Relaxed structures: amorphous Si oxynitride with 30% N

A learned potential made each cell by melting and quenching, and DFT then relaxed it at 0 K.

A cell of the glass, with its volume free (N20O46Si38), relaxed in r2SCAN+rVV10:
104
Lattice="11.3331 0 0 0 11.3331 0 0 0 11.3331" pbc="T T T"
Si 6.206 9.016 0.04
O 7.726 4.4 0.144
O 1.488 1.946 0.167
N 0.686 6.728 0.322
Si 7.578 0.279 0.694
Si 10.825 5.578 0.695
Si 1.938 7.677 0.92
N 6.247 10.566 0.866
O 10.162 1.689 1.006
O 0.097 4.133 1.092
O 2.638 4.162 1.11
Si 3.916 5.107 1.058
O 5.913 7.844 1.13
Si 1.374 3.163 1.246
O 3.382 6.871 1.428
Si 8.229 4.828 1.659
N 9.539 5.907 1.763
Si 4.666 7.845 2.127
O 4.321 0.845 2.218
O 8.033 0.865 2.169
O 1.57 8.642 2.184
Si 5.142 10.715 2.17
N 4.032 9.416 2.251
Si 9.252 1.963 2.352
O 8.565 3.411 2.376
O 4.725 4.887 2.423
O 7.149 5.611 2.553
O 1.248 2.472 2.68
Si 2.585 9.353 3.231
Si 5.79 5.659 3.377
Si 9.796 6.679 3.364
O 0.103 6.302 3.521
N 5.122 7.209 3.617
N 9.242 8.2 3.567
Si 4.958 1.153 3.693
O 10.226 1.875 3.658
N 5.855 11.043 3.705
O 2.168 10.79 3.834
O 5.619 2.568 3.92
Si 0.368 2.477 4.048
O 2.929 8.406 4.494
O 5.922 4.948 4.805
Si 4.984 3.639 5.041
N 0.536 3.936 4.965
N 3.394 3.855 4.953
Si 11.25 5.507 4.952
N 9.534 5.662 4.962
Si 4.389 7.889 5.028
O 4.002 0.965 5.122
Si 8.735 8.536 5.094
Si 2.338 0.359 5.168
N 1.399 1.704 5.182
O 7.846 9.9 5.22
Si 6.325 10.327 5.183
O 5.247 9.16 5.556
Si 2.025 3.325 5.655
O 7.662 7.362 5.699
O 0.656 6.391 6.118
O 4.113 6.842 6.203
O 6.163 0.178 6.322
Si 8.479 6.07 6.268
O 9.905 8.71 6.306
N 5.652 2.936 6.541
O 2.259 10.853 6.547
Si 5.1 1.333 6.6
O 7.554 4.871 6.945
O 2.228 3.325 7.293
Si 6.243 4.196 7.546
Si 0.756 6.218 7.713
Si 3.84 6.396 7.725
O 9.154 6.672 7.661
N 4.001 1.132 7.808
Si 9.924 8.108 7.814
Si 2.716 0.004 8.047
O 11.101 4.96 8.037
N 4.971 5.183 8.136
O 2.312 5.93 8.066
Si 2.971 2.411 8.381
N 0.145 7.606 8.587
O 4.019 7.661 8.696
O 9.209 9.207 8.791
N 1.852 1.204 8.908
O 3.036 10.031 8.852
O 9.032 3.508 9.267
O 6.435 3.615 9.256
Si 10.461 4.308 9.358
O 3.714 3.235 9.545
O 0.298 3.276 9.742
Si 4.817 4.429 9.679
Si 3.491 8.772 9.725
O 10.765 0.866 9.943
Si 0.781 1.774 10.051
Si 7.785 3.279 10.304
Si 0.464 7.862 10.282
Si 9.073 9.32 10.419
O 10.201 5.401 10.515
O 4.85 9.147 10.517
N 2.12 8.43 10.703
O 7.61 8.616 10.701
N 7.915 1.665 10.868
O 10.512 8.697 10.871
Si 9.564 0.975 10.986
N 4.774 5.282 11.032
N 8.894 10.775 11.271

A cell of the glass, with its volume free (N18O43Si35), relaxed in r2SCAN+rVV10:
96
Lattice="10.9384 0 0 0 10.9384 0 0 0 10.9384" pbc="T T T"
O 8.202 3.637 0.244
N 2.959 4.606 0.291
O 2.14 9.866 0.408
O 10.295 0.065 0.514
Si 4.275 3.424 0.696
O 2.126 7.224 0.737
O 5.711 4.219 0.86
N 8.213 9.07 0.9
O 10.824 8.503 1.066
Si 6.545 9.506 1.05
Si 7.773 7.42 1.3
Si 1.448 8.728 1.318
Si 9.724 9.716 1.305
Si 7.102 3.551 1.369
Si 2.645 5.693 1.549
N 6.08 7.903 1.464
O 6.86 1.985 1.757
O 3.727 3.31 2.238
O 3.901 6.344 2.287
O 6.448 10.485 2.326
O 1.514 5.303 2.601
O 7.6 4.229 2.741
Si 4.978 7.482 2.692
Si 6.351 1.023 2.944
N 8.266 6.848 2.877
O 1.751 9.003 2.855
O 9.808 10.02 2.89
O 4.806 1.211 3.348
O 4.233 8.804 3.335
O 10.078 4.6 3.387
Si 8.593 5.216 3.525
Si 4.026 2.592 3.632
Si 0.538 5.221 3.892
O 5.781 6.818 3.908
Si 2.836 9.143 4.082
O 7.234 1.292 4.274
O 0.29 0.624 4.442
N 2.58 2.289 4.429
O 0.233 6.723 4.372
Si 7.31 7.055 4.378
Si 10.227 10.291 4.411
O 5.057 3.605 4.453
O 2.672 10.558 4.865
Si 1.736 0.959 5.1
N 8.087 5.646 5.1
O 1.131 4.441 5.168
O 2.419 7.987 5.154
O 0.05 9.122 5.225
O 8.861 10.441 5.227
Si 0.83 7.745 5.455
Si 7.575 0.402 5.578
Si 2.115 3.29 5.753
O 6.306 10.309 5.839
Si 5.095 4.044 6.01
N 7.109 7.744 5.963
O 5.882 5.368 6.499
N 1.392 1.9 6.582
N 3.451 3.94 6.554
Si 7.332 6.125 6.593
O 0.605 7.18 6.938
Si 6.535 9.053 6.862
N 7.966 1.2 7.02
N 5.611 2.839 7.173
Si 7.015 2.308 7.935
Si 4.094 3.056 7.912
O 5.309 8.774 7.921
O 7.661 9.523 7.928
O 7.88 6.262 8.115
O 3.341 1.688 8.275
Si 1.685 1.825 8.3
Si 8.033 0.084 8.377
Si 0.643 7.254 8.54
O 7.851 3.516 8.575
O 1.54 3.348 8.948
O 4.002 4.188 9.072
O 10.074 7.376 9.108
O 9.415 10.706 9.106
N 6.772 1.071 9.172
N 1.819 6.073 9.198
N 1.565 8.526 9.241
O 3.553 10.232 9.155
N 1.099 0.515 9.267
Si 8.878 6.322 9.425
Si 4.762 9.174 9.402
Si 2.462 4.532 9.577
O 9.696 4.952 9.556
N 10.073 2.295 9.731
Si 2.023 10.114 9.7
Si 9.01 3.487 9.774
Si 10.415 0.754 9.951
Si 2.579 7.368 9.985
O 4.137 7.772 10.015
Si 5.544 0.858 10.303
N 5.652 10.072 10.621
N 4.522 1.944 10.889
O 8.115 6.591 10.86

A cell of the glass, with its volume free (N20O46Si38), relaxed in r2SCAN+rVV10:
104
Lattice="11.1414 0 0 0 11.1414 0 0 0 11.1414" pbc="T T T"
N 2.726 0.73 0.058
O 5.281 7.299 0.087
O 5.359 0.476 0.384
Si 8.215 9.645 0.477
O 2.811 6.085 0.645
Si 9.946 7.175 0.604
Si 1.379 1.47 0.93
O 4.157 9.461 0.877
Si 3.935 11.076 0.961
Si 5.378 8.444 1.201
O 6.873 9.036 1.201
O 0.27 6.952 1.263
O 0.18 0.478 1.356
N 8.818 1.686 1.674
O 8.808 7.012 1.747
O 9.108 10.226 1.723
Si 1.703 6.392 1.773
O 10.841 3.515 1.903
O 8.489 4.5 1.904
Si 9.837 0.505 2.157
N 2.032 2.267 2.324
Si 9.256 3.121 2.277
O 3.627 0.17 2.534
O 5.065 7.623 2.569
O 1.632 5.061 2.689
O 2.283 7.6 2.657
Si 1.028 3.569 2.813
Si 8.59 5.817 2.833
Si 2.859 1.264 3.462
N 7.126 5.921 3.686
O 0.712 9.513 3.656
O 9.893 5.938 3.818
Si 5.999 7.212 3.789
N 10.421 0.684 3.991
O 9.204 3.127 3.962
Si 1.74 8.298 3.978
O 6.732 8.599 4.179
O 4.026 2.014 4.283
O 0.65 3.173 4.336
O 1.906 0.508 4.568
Si 0.508 10.804 4.632
Si 10.412 2.314 4.668
O 3.073 8.892 4.686
O 0.903 7.237 4.876
Si 6.397 5.227 5.111
O 5.258 6.459 5.071
Si 10.637 6.485 5.15
O 5.693 3.783 5.176
Si 4.522 2.716 5.635
Si 6.884 9.302 5.609
O 8.362 10.042 5.556
N 9.539 7.596 5.937
Si 3.81 9.309 6.038
N 5.379 10.024 5.982
O 10.978 5.22 6.077
N 0.06 9.987 6.241
O 10.396 2.554 6.289
O 3.239 3.468 6.285
Si 9.604 9.303 6.286
N 7.569 5.41 6.395
Si 8.176 6.969 6.775
O 7.087 8.153 6.76
O 3.041 10.548 6.757
N 5.007 1.655 6.91
O 3.656 8.046 7.029
O 7.66 2.733 7.113
Si 10.855 3.934 7.059
Si 5.471 0.03 7.264
Si 7.947 4.232 7.59
N 7.147 0.014 7.657
Si 2.693 3.944 7.737
O 3.003 5.53 7.733
O 1.1 3.717 7.851
Si 0.343 9.387 7.901
O 5.461 4.021 7.974
N 9.59 4.343 8.117
Si 3.833 6.867 8.077
Si 7.565 1.596 8.235
N 9.561 9.505 8.168
O 5.433 6.539 8.263
Si 4.973 2.528 8.437
O 8.68 6.939 8.381
Si 2.903 10.765 8.365
O 0.105 7.852 8.47
O 1.991 0.94 8.594
O 1.705 9.679 8.709
Si 8.389 10.65 8.772
N 4.625 10.829 8.828
O 8.99 1.065 8.857
N 3.415 2.963 9.04
Si 5.819 5.18 9.077
N 7.46 4.808 9.21
Si 9.052 5.401 9.321
Si 9.8 7.884 9.301
N 6.257 1.836 9.366
O 3.314 7.274 9.556
Si 2.371 1.863 9.877
Si 5.94 0.238 10.042
N 7.464 10.426 10.214
O 4.781 5.078 10.315
N 9.995 6.281 10.307
O 1.132 2.482 10.759
Si 3.992 6.44 10.777
N 9.415 8.604 10.847

A cell of the glass, with its volume free (N18O43Si35), relaxed in r2SCAN+rVV10:
96
Lattice="10.6564 0 0 0 10.6564 0 0 0 10.6564" pbc="T T T"
Si 1.691 8.433 0.033
O 7.719 3.648 0.129
N 3.453 3.26 0.228
Si 9.874 6.394 0.162
Si 7.527 2.075 0.563
O 5.616 7.622 0.557
N 5.77 1.793 0.818
Si 2.203 2.27 0.973
O 8.756 7.201 0.994
O 9.375 9.709 0.973
O 10.278 5.12 1.117
N 2.295 5.641 1.1
Si 6.243 9.014 1.052
O 5.012 9.96 1.513
N 2.91 0.914 1.768
O 8.479 1.66 1.838
N 1.884 8.712 1.754
Si 4.671 0.834 1.885
O 1.273 3.272 1.869
Si 1.018 4.898 1.899
Si 8.861 8.499 1.968
Si 2.358 6.989 2.212
N 7.253 8.877 2.392
Si 1.819 10.356 2.6
N 0.355 0.493 2.689
O 3.904 6.811 2.703
Si 9.839 1.597 2.785
N 1.114 6.133 3.132
O 9.862 8.122 3.188
O 4.829 1.188 3.463
N 9.78 2.878 3.828
O 7.241 4.109 4.022
Si 8.831 4.152 3.976
Si 10.461 6.828 3.978
Si 6.719 9.148 4.008
O 9.337 5.644 4.108
O 2.528 10.005 4.11
Si 4.463 7.082 4.19
N 5.038 8.718 4.267
O 4.677 3.572 4.402
N 6.994 0.068 4.528
Si 4.243 2.038 4.681
O 5.49 5.983 4.718
O 7.595 7.972 4.741
Si 5.93 4.455 4.914
Si 3.541 9.102 4.981
O 2.604 1.947 5.057
N 3.056 7.455 5.112
O 0.362 7.266 5.43
Si 7.738 0.21 5.93
Si 1.79 6.912 6.111
N 4.585 1.573 6.313
O 6.323 4.067 6.43
Si 7.848 8.027 6.357
O 1.888 5.341 6.466
N 8.667 9.611 6.523
Si 2.9 1.785 6.668
O 6.282 8.546 6.749
O 3.627 9.445 6.724
O 0.645 9.642 6.95
N 7.396 1.408 7.094
O 8.439 6.817 7.085
Si 5.742 1.416 7.549
O 2.461 3.054 7.524
O 4.259 4.985 7.565
O 1.999 7.664 7.556
Si 5.136 9.126 7.635
Si 9.876 10.051 7.579
O 2.294 0.649 7.732
O 9.911 1.038 7.733
Si 2.671 4.642 7.679
Si 1.999 9.28 7.749
Si 5.681 4.282 7.912
O 5.477 10.587 8.196
Si 8.589 1.783 8.331
O 8.741 3.381 8.398
N 5.47 2.714 8.688
O 4.789 8.013 8.708
O 6.736 5.102 8.799
O 9.495 9.514 9.069
O 2.166 5.001 9.163
Si 2.28 0.644 9.437
Si 8.108 4.489 9.41
N 1.862 9.654 9.445
O 9.167 5.67 9.585
O 3.822 0.949 9.797
N 8.258 1.155 9.914
O 4.53 5.604 10.128
Si 4.562 7.223 10.093
Si 4.707 2.289 10.186
O 1.354 1.638 10.322
Si 8.591 10.142 10.263
O 0.426 7.422 10.425
O 3.059 7.629 10.419
O 7.092 9.521 10.419
Si 3.111 4.898 10.506

A cell of the glass, with its volume free (N20O46Si38), relaxed in r2SCAN+rVV10:
104
Lattice="11.1386 0 0 0 11.1386 0 0 0 11.1386" pbc="T T T"
O 2.824 6.004 0.022
O 4.764 1.492 0.234
O 3.508 8.616 0.175
O 0.617 1.626 0.518
N 6.39 10.936 0.553
Si 3.59 2.683 0.699
O 4.487 4.029 0.733
Si 10.98 7.317 0.817
Si 6.631 9.285 0.894
O 0.185 4.134 1.032
Si 2.994 7.28 0.966
O 10.651 9.072 1.007
Si 9.336 10.14 1.141
N 8.216 4.518 1.196
O 8.182 9.062 1.281
N 1.411 7.739 1.443
Si 8.006 2.87 1.516
N 6.878 6.801 1.541
Si 5.776 0.995 1.573
O 1.6 10.644 1.718
Si 1.371 1.125 1.891
O 2.799 1.937 1.903
N 10.012 6.41 1.889
Si 8.263 5.968 2.078
O 4.124 6.996 2.108
Si 0.915 9.244 2.077
O 6.645 2.206 2.163
O 5.725 9.08 2.203
O 9.227 2.213 2.276
Si 10.952 4.983 2.371
O 9.694 10.864 2.507
O 4.884 0.447 2.732
Si 5.577 7.528 2.654
O 0.386 1.45 3.137
O 1.181 5.362 3.147
Si 9.921 1.156 3.276
O 10.084 4.32 3.586
O 0.433 9.123 3.595
O 7.958 5.783 3.659
Si 4.313 0.532 4.218
O 2.675 0.71 4.15
O 3.313 5.767 4.426
N 5.367 7.747 4.393
Si 1.891 5.026 4.578
Si 9.018 5.034 4.609
O 2.141 3.436 4.668
O 2.617 8.326 4.675
N 9.239 1.167 4.793
O 4.456 1.996 4.987
Si 3.799 7.215 4.965
O 4.76 10.369 4.994
Si 2.799 2.067 5.128
Si 1.16 8.938 5.05
N 7.45 9.896 5.138
Si 5.952 9.248 5.336
O 8.309 3.853 5.415
O 9.654 6.129 5.574
O 1.13 10.387 5.731
Si 8.265 0.014 5.789
Si 8.847 2.426 5.936
O 1.011 5.491 5.884
O 0.316 7.982 6.039
Si 10.97 6.497 6.424
N 7.539 1.481 6.532
O 2.208 1.59 6.544
O 3.8 6.968 6.553
Si 1.761 0.083 6.96
N 10.169 2.598 7.048
N 5.451 9.008 7.037
O 9.412 10.848 6.993
O 5.11 0.79 7.437
O 3.013 10.351 7.461
Si 4.954 7.416 7.572
Si 10.237 0.89 7.742
O 6.031 6.187 7.737
Si 4.613 10.392 7.738
Si 6.435 1.731 7.769
O 10.469 6.446 7.986
O 0.589 0.319 8.05
O 6.315 3.355 8.105
Si 10.043 3.177 8.723
Si 5.705 4.83 8.699
N 4.118 4.734 9.028
O 4.177 7.706 8.97
N 9.571 1.576 9.151
N 6.864 0.892 9.261
N 9.178 4.546 9.406
Si 9.757 6.19 9.443
O 0.304 3.39 9.518
N 4.659 10.32 9.496
Si 8.335 1.154 10.146
Si 4.585 8.727 10.121
Si 5.638 0.307 10.243
N 6.619 5.234 10.171
O 8.508 7.009 10.211
Si 3.533 4.672 10.528
O 10.963 6.741 10.455
Si 7.943 4.229 10.609
N 6.157 8.314 10.681
N 2.478 3.297 10.77
Si 6.95 6.789 10.858
N 7.916 2.547 10.995
Si 0.838 3.127 11.017
O 9.021 11.083 11.038

A cell of the glass, with its volume free (N20O46Si38), relaxed in r2SCAN+rVV10:
104
Lattice="11.5321 0 0 0 11.5321 0 0 0 11.5321" pbc="T T T"
Si 9.075 2.431 0.006
Si 7.546 6.353 0.112
Si 6.119 1.92 0.211
O 5.83 0.322 0.304
Si 4.705 5.555 0.339
O 8.253 7.828 0.368
Si 0.811 4.502 0.714
O 2.332 7.791 0.708
Si 2.461 9.451 0.798
O 11.237 7.892 0.86
Si 7.073 11.005 0.908
Si 11.065 9.472 1.244
O 10.893 4.422 1.364
O 3.872 9.817 1.447
N 8.058 5.408 1.482
O 1.094 9.935 1.605
N 8.972 2.788 1.688
N 6.676 9.573 1.68
O 6.281 2.462 1.751
O 1.841 4.902 1.835
Si 8.153 8.635 1.765
N 4.467 5.084 1.903
O 7.833 0.407 2.015
Si 9.378 4.414 1.992
N 9.723 9.435 2.286
Si 7.698 1.956 2.429
Si 5.13 9.311 2.394
O 4.967 7.745 2.66
Si 3.078 4.535 2.892
Si 7.862 5.981 3.135
N 8.233 7.636 3.133
Si 4.92 6.201 3.161
N 2.929 3.074 3.571
N 9.26 4.97 3.62
O 10.887 7.122 3.622
Si 9.734 8.303 3.621
O 4.996 10.186 3.746
N 6.376 5.822 3.976
N 3.466 5.856 3.993
O 7.762 2.008 4.057
O 0.421 4.869 4.442
O 3.142 0.443 4.508
Si 10.57 5.734 4.451
Si 2.908 2.041 4.835
Si 4.18 10.831 4.979
N 9.633 8.792 5.206
Si 8.261 1.95 5.553
N 1.294 2.284 5.592
Si 1.115 4.023 5.663
Si 3.357 5.976 5.673
Si 6.432 6.058 5.743
O 3.33 9.679 5.714
O 9.815 1.876 5.831
O 4.203 2.294 5.934
N 10.016 6.089 6.048
O 5.318 11.475 5.983
O 6.891 4.531 6.177
O 2.466 4.716 6.204
O 4.863 6.12 6.244
O 2.519 7.238 6.238
O 0.753 9.075 6.235
N 7.419 7.213 6.347
Si 9.002 7.539 6.344
Si 10.687 9.267 6.422
Si 11.382 2.173 6.545
Si 2.313 8.782 6.569
Si 5.356 1.412 6.662
N 7.063 2.039 6.71
N 11.345 3.843 6.803
O 10.507 10.833 6.784
Si 10.163 4.939 7.285
Si 7.201 3.676 7.483
O 9.93 8.313 7.543
O 11.427 1.341 7.931
N 8.749 4.142 8.041
O 2.593 9.07 8.15
Si 10.94 11.363 8.241
O 5.021 1.373 8.274
O 6.037 3.717 8.626
N 10.575 5.6 8.863
O 0.572 10.473 8.9
O 3.335 3.232 9.048
O 1.724 5.244 8.975
Si 4.865 2.715 9.166
O 9.65 11.296 9.202
Si 0.492 6.175 9.425
Si 1.595 9.324 9.39
Si 9.243 4.767 9.577
N 0.884 7.797 9.837
Si 2.513 4.241 9.983
O 8.249 5.75 10.31
O 9.701 3.613 10.632
O 5.02 2.589 10.791
O 2.317 9.879 10.753
Si 9.604 11.191 10.803
O 3.526 5.151 10.858
O 7.559 2.144 10.995
O 1.452 3.553 11.068
O 0.585 5.844 11.203
O 8.149 10.692 11.275
O 9.981 1.122 11.375
N 5.92 6.456 11.4
O 10.728 10.204 11.379
Si 0.939 7.431 11.518
